Relaxed structures from a DFT study of the C11b MoSi2(110) / 11.3 N atoms per nm² / C11b MoSi2(110) junction

They can include metastable forms and reference structures, such as a clean host or a free molecule. Learned potentials proposed many of the starting structures, and made any amorphous part.

One of the parted halves (23 Mo, 7 N and 46 Si atoms), relaxed in r2SCAN with the first 24 atoms held:
76
Lattice="9.0348 0 0 4.4961 7.8366 0 0 0 38" pbc="T T F"
Si 1.114 0.645 6.5
Si 5.632 0.645 6.5
Mo 3.383 1.959 6.5
Mo 7.9 1.959 6.5
Si 5.651 3.273 6.5
Si 10.169 3.273 6.5
Si 3.362 4.564 6.5
Si 7.88 4.564 6.5
Mo 5.631 5.877 6.5
Mo 10.148 5.877 6.5
Si 7.899 7.191 6.5
Si 12.417 7.191 6.5
Mo 0 0 8.764
Mo 4.517 0 8.764
Si 2.268 1.314 8.764
Si 6.786 1.314 8.764
Si 4.497 2.604 8.764
Si 9.014 2.604 8.764
Mo 2.248 3.918 8.764
Mo 6.765 3.918 8.764
Si 4.517 5.232 8.764
Si 9.034 5.232 8.764
Si 6.745 6.523 8.764
Si 11.262 6.523 8.764
Si 1.118 0.642 11.023
Si 5.627 0.645 11.034
Mo 3.38 1.96 11.023
Mo 7.896 1.954 11.015
Si 5.649 3.274 11.033
Si 10.165 3.274 11.015
Si 3.373 4.571 11.011
Si 7.88 4.569 11.037
Mo 5.631 5.88 11.022
Mo 10.147 5.877 11.025
Si 7.895 7.188 11.039
Si 12.412 7.188 11.027
Si 8.988 2.601 13.249
Mo 4.518 0.001 13.305
Mo 9.019 0.005 13.284
Si 2.259 1.3 13.288
Si 6.765 1.309 13.295
Si 4.504 2.598 13.295
Mo 2.26 3.931 13.26
Mo 6.772 3.912 13.281
Si 4.527 5.239 13.3
Si 9.036 5.249 13.316
Si 11.267 6.53 13.306
Si 6.752 6.527 13.353
Si 10.146 3.28 15.313
Si 1.106 0.688 15.524
Mo 3.368 1.984 15.493
Mo 7.949 2.041 15.511
Si 3.458 4.474 15.483
Mo 5.67 5.802 15.522
Si 12.365 7.307 15.521
Si 5.6 0.665 15.602
Si 5.631 3.228 15.574
Si 7.894 4.625 15.596
Mo 10.182 5.905 15.578
Si 7.902 7.16 15.647
Mo 12.357 5.902 17.524
Si 10.279 3.133 17.632
Mo 2.06 0.094 17.713
Mo 6.81 3.54 17.743
Si 8.623 0.673 17.764
N 8.605 2.445 17.763
N 10.352 4.917 17.801
Si 4.114 2.81 17.951
Si 8.713 5.595 17.982
Si 5.869 5.665 18.09
Si 5.625 0.313 18.252
N 2.513 2.182 18.326
N 4.568 4.442 18.394
N 5.536 1.99 18.476
N 11.742 7.664 18.455
N 8.73 7.212 18.553

One of the parted halves (20 Mo, 1 N and 40 Si atoms), relaxed in r2SCAN with the first 24 atoms held:
61
Lattice="9.0348 0 0 4.4961 7.8366 0 0 0 38" pbc="T T F"
Si 4.564 0.109 27.383
Si 9.081 0.109 27.383
Mo 2.315 1.423 27.383
Mo 6.832 1.423 27.383
Si 4.583 2.737 27.383
Si 9.101 2.737 27.383
Si 6.812 4.027 27.383
Si 11.329 4.027 27.383
Mo 4.563 5.341 27.383
Mo 9.08 5.341 27.383
Si 6.831 6.655 27.383
Si 11.349 6.655 27.383
Si 1.201 0.777 29.647
Si 5.718 0.777 29.647
Si 3.429 2.068 29.647
Si 7.946 2.068 29.647
Mo 5.698 3.382 29.647
Mo 10.215 3.382 29.647
Si 3.449 4.696 29.647
Si 7.966 4.696 29.647
Si 5.677 5.986 29.647
Si 10.195 5.986 29.647
Mo 7.946 7.3 29.647
Mo 12.463 7.3 29.647
N 3.442 3.381 19.778
Si 1.219 0.749 20.555
Si 5.746 0.76 20.604
Si 3.46 1.839 20.566
Si 7.934 2.118 20.631
Si 7.982 4.643 20.632
Si 3.421 4.922 20.567
Si 5.663 6.012 20.555
Si 10.17 6.001 20.604
Mo 5.674 3.363 20.682
Mo 10.242 3.398 20.683
Mo 7.945 7.243 20.704
Mo 12.468 7.354 20.704
Si 4.569 0.094 22.85
Si 9.089 0.116 22.841
Si 4.59 2.729 22.834
Si 9.106 2.734 22.839
Si 6.81 4.027 22.839
Si 11.326 4.033 22.834
Si 6.828 6.646 22.841
Si 11.348 6.667 22.85
Mo 2.328 1.42 22.863
Mo 6.836 1.429 22.894
Mo 4.554 5.342 22.863
Mo 9.081 5.333 22.894
Si 1.198 0.775 25.117
Si 5.712 0.775 25.122
Si 3.435 2.07 25.112
Si 7.955 2.072 25.118
Mo 5.694 3.384 25.129
Mo 10.22 3.379 25.129
Si 3.444 4.692 25.112
Si 7.96 4.69 25.118
Si 5.681 5.988 25.117
Si 10.202 5.988 25.122
Mo 7.944 7.301 25.132
Mo 12.467 7.298 25.132

One of the parted halves (23 Mo, 8 N and 46 Si atoms), relaxed in r2SCAN with the first 24 atoms held:
77
Lattice="9.0348 0 0 4.4961 7.8366 0 0 0 38" pbc="T T F"
Si 1.114 0.645 6.5
Si 5.632 0.645 6.5
Mo 3.383 1.959 6.5
Mo 7.9 1.959 6.5
Si 5.651 3.273 6.5
Si 10.169 3.273 6.5
Si 3.362 4.564 6.5
Si 7.88 4.564 6.5
Mo 5.631 5.877 6.5
Mo 10.148 5.877 6.5
Si 7.899 7.191 6.5
Si 12.417 7.191 6.5
Mo 0 0 8.764
Mo 4.517 0 8.764
Si 2.268 1.314 8.764
Si 6.786 1.314 8.764
Si 4.497 2.604 8.764
Si 9.014 2.604 8.764
Mo 2.248 3.918 8.764
Mo 6.765 3.918 8.764
Si 4.517 5.232 8.764
Si 9.034 5.232 8.764
Si 6.745 6.523 8.764
Si 11.262 6.523 8.764
Si 1.116 0.644 11.045
Si 5.633 0.648 11.033
Mo 3.383 1.96 11.033
Mo 7.895 1.957 11.027
Si 5.645 3.268 11.022
Si 10.167 3.269 11.012
Si 3.368 4.566 11.014
Si 7.874 4.56 11.028
Mo 5.634 5.877 11.026
Mo 10.149 5.88 11.024
Si 7.899 7.196 11.024
Si 12.417 7.192 11.016
Si 9.018 5.229 13.239
Mo 4.516 0.018 13.307
Mo 9.034 0.01 13.295
Si 2.27 1.315 13.32
Si 6.773 1.306 13.317
Si 4.507 2.61 13.318
Si 8.99 2.585 13.278
Mo 2.251 3.924 13.274
Mo 6.769 3.903 13.298
Si 4.521 5.24 13.276
Si 6.761 6.54 13.305
Si 11.292 6.544 13.286
Si 10.129 3.31 15.382
Si 1.077 0.657 15.517
Si 3.395 4.571 15.469
Si 7.889 4.564 15.511
Mo 5.646 5.846 15.471
Mo 10.157 5.893 15.494
Si 5.621 0.674 15.558
Mo 3.346 1.984 15.613
Mo 7.926 1.959 15.576
Si 7.957 7.111 15.599
Si 5.589 3.27 15.674
Si 12.417 7.146 15.74
Mo 2.297 0.02 17.651
Mo 6.878 3.805 17.698
N 2.518 2.143 17.823
Si 10.061 3.122 17.757
Mo 10.994 5.707 17.765
Si 8.166 0.553 17.941
N 8.438 2.318 17.904
Si 4.037 3.081 17.933
Si 4.991 5.885 17.879
Si 8.586 6.197 18.117
N 3.772 4.731 18.351
N 6.87 5.624 18.353
N 4.975 7.504 18.511
N 11.247 7.708 18.637
N 5.418 2.425 18.72
Si 5.361 0.771 18.798
N 8.426 7.756 18.925

One of the parted halves (23 Mo, 6 N and 46 Si atoms), relaxed in r2SCAN with the first 24 atoms held:
75
Lattice="9.0348 0 0 4.4961 7.8366 0 0 0 38" pbc="T T F"
Si 1.114 0.645 6.5
Si 5.632 0.645 6.5
Mo 3.383 1.959 6.5
Mo 7.9 1.959 6.5
Si 5.651 3.273 6.5
Si 10.169 3.273 6.5
Si 3.362 4.564 6.5
Si 7.88 4.564 6.5
Mo 5.631 5.877 6.5
Mo 10.148 5.877 6.5
Si 7.899 7.191 6.5
Si 12.417 7.191 6.5
Mo 0 0 8.764
Mo 4.517 0 8.764
Si 2.268 1.314 8.764
Si 6.786 1.314 8.764
Si 4.497 2.604 8.764
Si 9.014 2.604 8.764
Mo 2.248 3.918 8.764
Mo 6.765 3.918 8.764
Si 4.517 5.232 8.764
Si 9.034 5.232 8.764
Si 6.745 6.523 8.764
Si 11.262 6.523 8.764
Si 1.117 0.642 11.029
Si 5.632 0.649 11.02
Mo 3.38 1.962 11.022
Mo 7.9 1.955 11.018
Si 5.649 3.274 11.042
Si 10.166 3.272 11.026
Si 3.372 4.568 11.022
Si 7.879 4.565 11.035
Mo 5.629 5.876 11.021
Mo 10.147 5.875 11.026
Si 7.892 7.187 11.026
Si 12.414 7.185 11.023
Mo 4.509 0.018 13.274
Si 2.27 1.31 13.277
Si 6.784 1.315 13.27
Si 4.506 2.608 13.308
Si 9.004 2.598 13.286
Mo 2.264 3.915 13.287
Mo 6.763 3.912 13.29
Si 4.517 5.232 13.333
Si 9.024 5.228 13.296
Si 6.739 6.511 13.322
Si 11.271 6.531 13.293
Mo 4.499 7.827 13.283
Si 10.122 3.345 15.396
Si 1.125 0.62 15.484
Si 5.615 0.703 15.488
Mo 7.967 1.974 15.498
Mo 10.165 5.977 15.457
Si 7.927 7.088 15.49
Mo 3.334 1.985 15.558
Si 5.645 3.242 15.587
Si 3.41 4.526 15.565
Mo 5.666 5.813 15.562
Si 12.341 7.27 15.597
Si 7.957 4.578 15.68
Mo 6.962 7.727 17.626
Si 8.955 0.285 17.666
N 8.69 2.108 17.745
Si 10.333 2.912 17.748
Mo 6.879 3.386 17.733
Mo 12.09 5.801 17.675
Si 4.387 2.541 17.947
Si 10.198 7.616 17.875
N 2.734 1.931 17.967
Si 8.77 5.133 18.148
Si 5.525 5.647 18.101
N 5.71 1.493 18.265
N 10.376 4.483 18.422
N 8.681 6.847 18.387
N 4.806 4.084 18.549

One of the parted halves (20 Mo, 2 N and 40 Si atoms), relaxed in r2SCAN with the first 24 atoms held:
62
Lattice="9.0348 0 0 4.4961 7.8366 0 0 0 38" pbc="T T F"
Si 4.564 0.109 27.383
Si 9.081 0.109 27.383
Mo 2.315 1.423 27.383
Mo 6.832 1.423 27.383
Si 4.583 2.737 27.383
Si 9.101 2.737 27.383
Si 6.812 4.027 27.383
Si 11.329 4.027 27.383
Mo 4.563 5.341 27.383
Mo 9.08 5.341 27.383
Si 6.831 6.655 27.383
Si 11.349 6.655 27.383
Si 1.201 0.777 29.647
Si 5.718 0.777 29.647
Si 3.429 2.068 29.647
Si 7.946 2.068 29.647
Mo 5.698 3.382 29.647
Mo 10.215 3.382 29.647
Si 3.449 4.696 29.647
Si 7.966 4.696 29.647
Si 5.677 5.986 29.647
Si 10.195 5.986 29.647
Mo 7.946 7.3 29.647
Mo 12.463 7.3 29.647
N 3.442 3.378 19.757
N 5.69 7.297 19.757
Si 5.759 0.728 20.6
Si 1.119 0.98 20.586
Si 3.514 1.858 20.586
Si 7.909 2.11 20.6
Si 8.007 4.647 20.6
Si 3.367 4.899 20.585
Si 5.762 5.776 20.586
Si 10.157 6.029 20.6
Mo 5.667 3.323 20.691
Mo 10.249 3.434 20.692
Mo 7.915 7.242 20.691
Mo 12.497 7.352 20.691
Si 4.569 0.097 22.848
Si 9.083 0.115 22.844
Si 4.584 2.725 22.844
Si 9.098 2.742 22.848
Si 6.817 4.016 22.848
Si 11.331 4.033 22.844
Si 6.833 6.644 22.844
Si 11.346 6.661 22.848
Mo 2.316 1.42 22.852
Mo 6.834 1.42 22.882
Mo 4.564 5.338 22.852
Mo 9.082 5.338 22.882
Si 1.199 0.776 25.118
Si 5.714 0.773 25.122
Si 3.432 2.066 25.118
Si 7.952 2.07 25.122
Mo 5.694 3.382 25.126
Mo 10.22 3.379 25.126
Si 3.447 4.695 25.118
Si 7.962 4.691 25.122
Si 5.68 5.985 25.118
Si 10.2 5.988 25.122
Mo 7.942 7.3 25.126
Mo 12.468 7.298 25.126

One of the parted halves (23 Mo, 7 N and 46 Si atoms), relaxed in r2SCAN with the first 24 atoms held:
76
Lattice="9.0348 0 0 4.4961 7.8366 0 0 0 38" pbc="T T F"
Si 1.114 0.645 6.5
Si 5.632 0.645 6.5
Mo 3.383 1.959 6.5
Mo 7.9 1.959 6.5
Si 5.651 3.273 6.5
Si 10.169 3.273 6.5
Si 3.362 4.564 6.5
Si 7.88 4.564 6.5
Mo 5.631 5.877 6.5
Mo 10.148 5.877 6.5
Si 7.899 7.191 6.5
Si 12.417 7.191 6.5
Mo 0 0 8.764
Mo 4.517 0 8.764
Si 2.268 1.314 8.764
Si 6.786 1.314 8.764
Si 4.497 2.604 8.764
Si 9.014 2.604 8.764
Mo 2.248 3.918 8.764
Mo 6.765 3.918 8.764
Si 4.517 5.232 8.764
Si 9.034 5.232 8.764
Si 6.745 6.523 8.764
Si 11.262 6.523 8.764
Si 1.118 0.641 11.023
Si 5.628 0.644 11.034
Mo 3.381 1.959 11.023
Mo 7.896 1.953 11.015
Si 5.65 3.273 11.033
Si 10.165 3.274 11.015
Si 3.374 4.57 11.011
Si 7.88 4.568 11.037
Mo 5.632 5.879 11.022
Mo 10.147 5.877 11.025
Si 7.896 7.187 11.039
Si 12.413 7.187 11.027
Si 8.989 2.599 13.249
Mo 9.02 0.003 13.284
Si 2.26 1.298 13.288
Si 6.766 1.307 13.294
Si 4.505 2.596 13.295
Mo 2.261 3.929 13.26
Mo 6.772 3.91 13.281
Si 4.528 5.237 13.3
Si 9.037 5.247 13.317
Si 11.268 6.528 13.306
Mo 9.015 7.835 13.305
Si 6.752 6.525 13.353
Si 10.147 3.278 15.313
Si 1.107 0.686 15.524
Mo 3.369 1.981 15.493
Mo 7.95 2.039 15.51
Si 3.459 4.471 15.483
Mo 5.671 5.799 15.522
Si 12.366 7.305 15.521
Si 5.601 0.662 15.602
Si 5.632 3.225 15.574
Si 7.895 4.622 15.596
Mo 10.183 5.902 15.579
Si 7.903 7.158 15.647
Mo 12.359 5.9 17.524
Si 10.28 3.13 17.632
Mo 2.061 0.091 17.713
Mo 6.811 3.537 17.744
Si 8.624 0.67 17.764
N 8.606 2.442 17.764
N 10.353 4.915 17.799
Si 4.114 2.808 17.95
Si 8.714 5.592 17.982
Si 5.871 5.661 18.09
Si 5.625 0.31 18.253
N 2.513 2.181 18.327
N 4.569 4.439 18.394
N 5.536 1.987 18.475
N 11.742 7.662 18.455
N 8.73 7.21 18.553

One of the parted halves (20 Mo, 1 N and 40 Si atoms), relaxed in r2SCAN with the first 24 atoms held:
61
Lattice="9.0348 0 0 4.4961 7.8366 0 0 0 38" pbc="T T F"
Si 4.564 0.109 27.383
Si 9.081 0.109 27.383
Mo 2.315 1.423 27.383
Mo 6.832 1.423 27.383
Si 4.583 2.737 27.383
Si 9.101 2.737 27.383
Si 6.812 4.027 27.383
Si 11.329 4.027 27.383
Mo 4.563 5.341 27.383
Mo 9.08 5.341 27.383
Si 6.831 6.655 27.383
Si 11.349 6.655 27.383
Si 1.201 0.777 29.647
Si 5.718 0.777 29.647
Si 3.429 2.068 29.647
Si 7.946 2.068 29.647
Mo 5.698 3.382 29.647
Mo 10.215 3.382 29.647
Si 3.449 4.696 29.647
Si 7.966 4.696 29.647
Si 5.677 5.986 29.647
Si 10.195 5.986 29.647
Mo 7.946 7.3 29.647
Mo 12.463 7.3 29.647
N 7.957 3.38 19.778
Si 5.736 0.748 20.555
Si 1.228 0.759 20.604
Si 7.977 1.838 20.566
Si 3.416 2.117 20.631
Si 3.464 4.642 20.631
Si 7.936 4.921 20.568
Si 5.651 6 20.604
Si 10.178 6.011 20.555
Mo 5.724 3.397 20.682
Mo 10.19 3.362 20.682
Mo 12.461 7.242 20.704
Mo 7.949 7.354 20.703
Si 4.57 0.115 22.841
Si 9.085 0.094 22.849
Si 4.587 2.734 22.839
Si 9.106 2.728 22.833
Si 6.807 4.032 22.834
Si 11.326 4.026 22.839
Si 11.344 6.645 22.841
Si 6.829 6.666 22.849
Mo 2.317 1.428 22.894
Mo 6.844 1.419 22.863
Mo 4.562 5.332 22.894
Mo 9.07 5.341 22.863
Si 1.194 0.775 25.121
Si 5.715 0.775 25.117
Si 3.437 2.072 25.118
Si 7.952 2.07 25.112
Mo 5.702 3.379 25.129
Mo 10.211 3.383 25.129
Si 3.442 4.69 25.118
Si 7.961 4.692 25.112
Si 5.684 5.988 25.121
Si 10.198 5.988 25.117
Mo 7.949 7.298 25.132
Mo 12.461 7.301 25.132

One of the parted halves (23 Mo, 8 N and 46 Si atoms), relaxed in r2SCAN with the first 24 atoms held:
77
Lattice="9.0348 0 0 4.4961 7.8366 0 0 0 38" pbc="T T F"
Si 1.114 0.645 6.5
Si 5.632 0.645 6.5
Mo 3.383 1.959 6.5
Mo 7.9 1.959 6.5
Si 5.651 3.273 6.5
Si 10.169 3.273 6.5
Si 3.362 4.564 6.5
Si 7.88 4.564 6.5
Mo 5.631 5.877 6.5
Mo 10.148 5.877 6.5
Si 7.899 7.191 6.5
Si 12.417 7.191 6.5
Mo 0 0 8.764
Mo 4.517 0 8.764
Si 2.268 1.314 8.764
Si 6.786 1.314 8.764
Si 4.497 2.604 8.764
Si 9.014 2.604 8.764
Mo 2.248 3.918 8.764
Mo 6.765 3.918 8.764
Si 4.517 5.232 8.764
Si 9.034 5.232 8.764
Si 6.745 6.523 8.764
Si 11.262 6.523 8.764
Si 1.116 0.642 11.028
Si 5.627 0.642 11.036
Mo 3.379 1.958 11.025
Mo 7.896 1.954 11.019
Si 5.647 3.272 11.011
Si 10.17 3.274 11.014
Si 3.375 4.572 11.013
Si 7.88 4.571 11.03
Mo 5.63 5.881 11.031
Mo 10.152 5.876 11.026
Si 7.894 7.189 11.034
Si 12.415 7.189 11.031
Si 9.001 2.607 13.242
Mo 9.017 0.014 13.311
Si 2.266 1.295 13.298
Si 6.763 1.31 13.285
Si 4.502 2.59 13.282
Mo 2.267 3.931 13.27
Mo 6.775 3.907 13.271
Si 4.522 5.239 13.313
Si 9.058 5.252 13.289
Si 11.27 6.53 13.321
Mo 9.016 7.829 13.302
Si 6.748 6.534 13.365
Si 10.175 3.267 15.342
Si 7.89 4.633 15.409
Si 1.123 0.714 15.532
Mo 3.398 1.963 15.486
Mo 7.937 2.066 15.533
Si 5.601 3.228 15.524
Si 3.442 4.474 15.532
Mo 5.673 5.804 15.53
Si 5.599 0.644 15.561
Mo 10.153 5.905 15.589
Si 12.359 7.318 15.562
Si 7.932 7.13 15.766
Mo 12.4 5.928 17.546
Mo 2.132 0.231 17.712
Si 8.691 0.682 17.73
N 8.664 2.46 17.727
Si 10.314 3.257 17.653
Mo 6.808 3.383 17.655
Si 4.149 2.935 17.94
N 10.389 5.037 17.877
Si 6.131 5.738 18.119
Si 8.924 5.913 18.209
N 4.749 4.578 18.322
N 2.554 2.33 18.371
N 5.555 2.139 18.627
N 11.849 7.754 18.574
Si 5.785 0.487 18.665
N 7.608 4.925 18.651
N 8.898 7.445 18.865

One of the parted halves (20 Mo and 40 Si atoms), relaxed in r2SCAN with the first 24 atoms held:
60
Lattice="9.0348 0 0 4.4961 7.8366 0 0 0 38" pbc="T T F"
Si 4.564 0.109 27.383
Si 9.081 0.109 27.383
Mo 2.315 1.423 27.383
Mo 6.832 1.423 27.383
Si 4.583 2.737 27.383
Si 9.101 2.737 27.383
Si 6.812 4.027 27.383
Si 11.329 4.027 27.383
Mo 4.563 5.341 27.383
Mo 9.08 5.341 27.383
Si 6.831 6.655 27.383
Si 11.349 6.655 27.383
Si 1.201 0.777 29.647
Si 5.718 0.777 29.647
Si 3.429 2.068 29.647
Si 7.946 2.068 29.647
Mo 5.698 3.382 29.647
Mo 10.215 3.382 29.647
Si 3.449 4.696 29.647
Si 7.966 4.696 29.647
Si 5.677 5.986 29.647
Si 10.195 5.986 29.647
Mo 7.946 7.3 29.647
Mo 12.463 7.3 29.647
Si 1.213 0.784 20.601
Si 5.73 0.784 20.602
Si 3.416 2.06 20.601
Si 7.933 2.06 20.602
Si 3.461 4.703 20.601
Si 7.978 4.703 20.602
Si 5.664 5.978 20.601
Si 10.181 5.978 20.601
Mo 5.697 3.381 20.689
Mo 10.214 3.382 20.689
Mo 7.945 7.3 20.689
Mo 12.462 7.301 20.689
Si 4.56 0.107 22.837
Si 9.078 0.107 22.837
Si 4.586 2.738 22.837
Si 9.103 2.738 22.837
Si 6.808 4.025 22.837
Si 11.325 4.025 22.837
Si 6.834 6.656 22.837
Si 11.352 6.657 22.837
Mo 2.315 1.423 22.882
Mo 6.832 1.423 22.882
Mo 4.563 5.341 22.882
Mo 9.08 5.341 22.882
Si 1.194 0.774 25.117
Si 5.711 0.774 25.117
Si 3.435 2.072 25.117
Si 7.952 2.072 25.117
Mo 5.698 3.382 25.131
Mo 10.215 3.382 25.131
Si 3.442 4.692 25.117
Si 7.959 4.692 25.117
Si 5.683 5.99 25.117
Si 10.201 5.99 25.117
Mo 7.945 7.3 25.131
Mo 12.463 7.3 25.131

One of the parted halves (23 Mo, 6 N and 46 Si atoms), relaxed in r2SCAN with the first 24 atoms held:
75
Lattice="9.0348 0 0 4.4961 7.8366 0 0 0 38" pbc="T T F"
Si 1.114 0.645 6.5
Si 5.632 0.645 6.5
Mo 3.383 1.959 6.5
Mo 7.9 1.959 6.5
Si 5.651 3.273 6.5
Si 10.169 3.273 6.5
Si 3.362 4.564 6.5
Si 7.88 4.564 6.5
Mo 5.631 5.877 6.5
Mo 10.148 5.877 6.5
Si 7.899 7.191 6.5
Si 12.417 7.191 6.5
Mo 0 0 8.764
Mo 4.517 0 8.764
Si 2.268 1.314 8.764
Si 6.786 1.314 8.764
Si 4.497 2.604 8.764
Si 9.014 2.604 8.764
Mo 2.248 3.918 8.764
Mo 6.765 3.918 8.764
Si 4.517 5.232 8.764
Si 9.034 5.232 8.764
Si 6.745 6.523 8.764
Si 11.262 6.523 8.764
Si 1.115 0.642 11.025
Si 5.634 0.645 11.027
Mo 3.383 1.957 11.026
Mo 7.895 1.953 11.019
Si 5.649 3.272 11.03
Si 10.165 3.273 11.016
Si 3.374 4.571 11.013
Si 7.88 4.567 11.029
Mo 5.634 5.88 11.026
Mo 10.15 5.879 11.028
Si 7.899 7.188 11.036
Si 12.413 7.187 11.026
Mo 9.025 0.002 13.295
Si 2.272 1.306 13.282
Si 6.765 1.301 13.305
Si 4.506 2.597 13.291
Si 8.976 2.592 13.251
Mo 2.259 3.928 13.258
Mo 6.765 3.916 13.28
Si 4.525 5.238 13.313
Si 9.038 5.235 13.303
Si 6.75 6.532 13.328
Si 11.275 6.523 13.32
Mo 9.022 7.835 13.309
Si 10.112 3.272 15.294
Si 1.049 0.663 15.515
Mo 3.333 1.947 15.52
Mo 7.923 2.002 15.507
Si 3.468 4.47 15.497
Mo 5.681 5.846 15.54
Mo 10.183 5.851 15.545
Si 7.957 7.112 15.544
Si 5.641 0.639 15.636
Si 5.644 3.243 15.557
Si 7.884 4.619 15.589
Si 12.385 7.226 15.611
Mo 2.488 0.249 17.596
Si 10.144 3.285 17.572
Mo 3.328 5.707 17.626
Mo 6.765 3.784 17.726
Si 8.661 0.672 17.821
N 8.549 2.487 17.813
Si 4.086 3.14 17.824
N 2.536 2.295 17.883
N 10.288 4.988 17.978
Si 8.678 5.673 18.01
Si 5.656 0.525 18.149
Si 5.68 6.104 18.083
N 11.724 7.722 18.442
N 5.434 2.223 18.452
N 8.732 7.363 18.479

One of the parted halves (20 Mo, 2 N and 40 Si atoms), relaxed in r2SCAN with the first 24 atoms held:
62
Lattice="9.0348 0 0 4.4961 7.8366 0 0 0 38" pbc="T T F"
Si 4.564 0.109 27.383
Si 9.081 0.109 27.383
Mo 2.315 1.423 27.383
Mo 6.832 1.423 27.383
Si 4.583 2.737 27.383
Si 9.101 2.737 27.383
Si 6.812 4.027 27.383
Si 11.329 4.027 27.383
Mo 4.563 5.341 27.383
Mo 9.08 5.341 27.383
Si 6.831 6.655 27.383
Si 11.349 6.655 27.383
Si 1.201 0.777 29.647
Si 5.718 0.777 29.647
Si 3.429 2.068 29.647
Si 7.946 2.068 29.647
Mo 5.698 3.382 29.647
Mo 10.215 3.382 29.647
Si 3.449 4.696 29.647
Si 7.966 4.696 29.647
Si 5.677 5.986 29.647
Si 10.195 5.986 29.647
Mo 7.946 7.3 29.647
Mo 12.463 7.3 29.647
N 3.442 3.381 19.794
N 7.958 3.381 19.794
Si 1.236 0.752 20.531
Si 5.754 0.752 20.532
Si 5.637 6.01 20.53
Si 10.155 6.01 20.53
Si 3.507 1.876 20.626
Si 8.025 1.876 20.626
Si 3.367 4.885 20.628
Si 7.884 4.885 20.628
Mo 5.697 3.38 20.676
Mo 10.215 3.381 20.678
Mo 7.945 7.299 20.715
Mo 12.462 7.299 20.716
Si 0.059 0.101 22.849
Si 4.576 0.1 22.849
Si 4.59 2.728 22.841
Si 9.107 2.728 22.841
Si 6.805 4.033 22.842
Si 11.322 4.032 22.841
Si 6.818 6.66 22.849
Si 11.336 6.66 22.849
Mo 2.327 1.428 22.873
Mo 6.845 1.428 22.873
Mo 4.551 5.333 22.873
Mo 9.068 5.333 22.873
Si 1.197 0.775 25.123
Si 5.714 0.775 25.123
Si 3.434 2.07 25.114
Si 7.952 2.071 25.114
Mo 5.698 3.381 25.128
Mo 10.215 3.381 25.127
Si 3.443 4.692 25.114
Si 7.961 4.692 25.114
Si 5.681 5.988 25.123
Si 10.199 5.987 25.123
Mo 7.946 7.299 25.13
Mo 12.463 7.3 25.13
